Relaxed crystal structures

RbAg4As2 (P63/mmc), relaxed in r2SCAN:
{"group": "P6_3/mmc", "cell": {"a": 4.504, "c": 18.599}, "sites": [["Rb", "2c", "1/3", "2/3", 0.25], ["Ag", "4e", 0, 0, 0.0947], ["Ag", "4f", "1/3", "2/3", 0.0313], ["As", "4f", "1/3", "2/3", 0.6153]]}

RbMnCu3As2 (Pnma), relaxed in r2SCAN+rVV10:
{"group": "Pnma", "cell": {"a": 17.778, "b": 3.769, "c": 7.984}, "sites": [["Rb", "4c", 0.2481, 0.25, 0.812], ["Mn", "4c", 0.0715, 0.25, 0.1965], ["Cu", "4c", 0.9257, 0.25, 0.3073], ["Cu", "4c", 0.9762, 0.25, 0.5973], ["Cu", "4c", 0.0262, 0.25, 0.8879], ["As", "4c", 0.1105, 0.25, 0.5018], ["As", "4c", 0.8928, 0.25, 1.0083]]}

CsMnCu3As2 (Pnma), relaxed in r2SCAN+rVV10:
{"group": "Pnma", "cell": {"a": 18.473, "b": 4.155, "c": 7.221}, "sites": [["Cs", "4c", 0.2484, 0.25, 0.9113], ["Cu", "4c", 0.0836, 0.25, 0.2421], ["Cu", "4c", 0.935, 0.25, 0.2455], ["Mn", "4c", 0.9631, 0.25, 0.5968], ["Cu", "4c", 0.0285, 0.25, 0.9303], ["As", "4c", 0.1001, 0.25, 0.5816], ["As", "4c", 0.8939, 0.25, 0.9223]]}

CsMnPd3As2 (Pnma), relaxed in r2SCAN+rVV10:
{"group": "Pnma", "cell": {"a": 18.578, "b": 4.234, "c": 7.67}, "sites": [["Cs", "4c", 0.2477, 0.25, 0.9111], ["Pd", "4c", 0.0914, 0.25, 0.2619], ["Pd", "4c", 0.9297, 0.25, 0.2791], ["Mn", "4c", 0.9739, 0.25, 0.6058], ["Pd", "4c", 0.0392, 0.25, 0.9324], ["As", "4c", 0.1127, 0.25, 0.5789], ["As", "4c", 0.9051, 0.25, 0.9249]]}

CsFeCu3As2 (Pnma), relaxed in r2SCAN+rVV10:
{"group": "Pnma", "cell": {"a": 18.494, "b": 4.122, "c": 7.062}, "sites": [["Cs", "4c", 0.249, 0.25, 0.9356], ["Cu", "4c", 0.074, 0.25, 0.2673], ["Cu", "4c", 0.9327, 0.25, 0.2358], ["Fe", "4c", 0.9746, 0.25, 0.5765], ["Cu", "4c", 0.031, 0.25, 0.9343], ["As", "4c", 0.1047, 0.25, 0.603], ["As", "4c", 0.8969, 0.25, 0.8986]]}

CsRuCu3As2 (Pnma), relaxed in r2SCAN+rVV10:
{"group": "Pnma", "cell": {"a": 18.31, "b": 4.028, "c": 7.43}, "sites": [["Cs", "4c", 0.2473, 0.25, 0.873], ["Cu", "4c", 0.0825, 0.25, 0.2117], ["Cu", "4c", 0.9446, 0.25, 0.2544], ["Ru", "4c", 0.9637, 0.25, 0.6033], ["Cu", "4c", 0.0248, 0.25, 0.9214], ["As", "4c", 0.0938, 0.25, 0.5422], ["As", "4c", 0.8904, 0.25, 0.9432]]}

CsFeCu3As2 (P21/m), relaxed in r2SCAN+rVV10:
{"group": "P2_1/m", "cell": {"a": 7.084, "b": 4.101, "c": 9.631, "beta": 105.65}, "sites": [["Cs", "2e", 0.2472, 0.25, 0.4972], ["Cu", "2e", 0.7861, 0.25, 0.1481], ["Cu", "2e", 0.7145, 0.25, 0.866], ["Fe", "2e", 0.4053, 0.25, 0.95], ["Cu", "2e", 0.0877, 0.25, 0.0622], ["As", "2e", 0.4746, 0.25, 0.2098], ["As", "2e", 0.0259, 0.25, 0.7941]]}

CsFeCu3As2 (P-3m1), relaxed in r2SCAN+rVV10:
{"group": "P-3m1", "cell": {"a": 4.081, "c": 18.624}, "sites": [["Cs", "2d", "1/3", "2/3", 0.7473], ["Fe", "2d", "1/3", "2/3", 0.977], ["Cu", "2c", 0, 0, 0.0699], ["As", "2d", "1/3", "2/3", 0.1068], ["Cu", "2d", "1/3", "2/3", 0.5299], ["Cu", "2c", 0, 0, 0.4269], ["As", "2d", "1/3", "2/3", 0.3976]]}

CsCrCu3As2 (Pnma), relaxed in r2SCAN+rVV10:
{"group": "Pnma", "cell": {"a": 18.626, "b": 4.077, "c": 7.255}, "sites": [["Cs", "4c", 0.2487, 0.25, 0.9016], ["Cu", "4c", 0.0862, 0.25, 0.2402], ["Cu", "4c", 0.9407, 0.25, 0.2496], ["Cr", "4c", 0.9653, 0.25, 0.5972], ["Cu", "4c", 0.029, 0.25, 0.9345], ["As", "4c", 0.1026, 0.25, 0.574], ["As", "4c", 0.8948, 0.25, 0.9278]]}

CsMnCu3As2 (P-3m1), relaxed in r2SCAN+rVV10:
{"group": "P-3m1", "cell": {"a": 4.15, "c": 18.518}, "sites": [["Cs", "2d", "1/3", "2/3", 0.7446], ["Mn", "2d", "1/3", "2/3", 0.9674], ["Cu", "2c", 0, 0, 0.0712], ["As", "2d", "1/3", "2/3", 0.1059], ["Cu", "2d", "1/3", "2/3", 0.531], ["Cu", "2c", 0, 0, 0.4276], ["As", "2d", "1/3", "2/3", 0.3987]]}

CsMnCu3As2 (P21/m), relaxed in r2SCAN+rVV10:
{"group": "P2_1/m", "cell": {"a": 7.248, "b": 4.146, "c": 9.525, "beta": 104.23}, "sites": [["Cs", "2e", 0.258, 0.25, 0.4967], ["Cu", "2e", 0.814, 0.25, 0.1694], ["Cu", "2e", 0.715, 0.25, 0.8712], ["Mn", "2e", 0.3803, 0.25, 0.9217], ["Cu", "2e", 0.0882, 0.25, 0.0564], ["As", "2e", 0.4812, 0.25, 0.1986], ["As", "2e", 0.0104, 0.25, 0.7872]]}
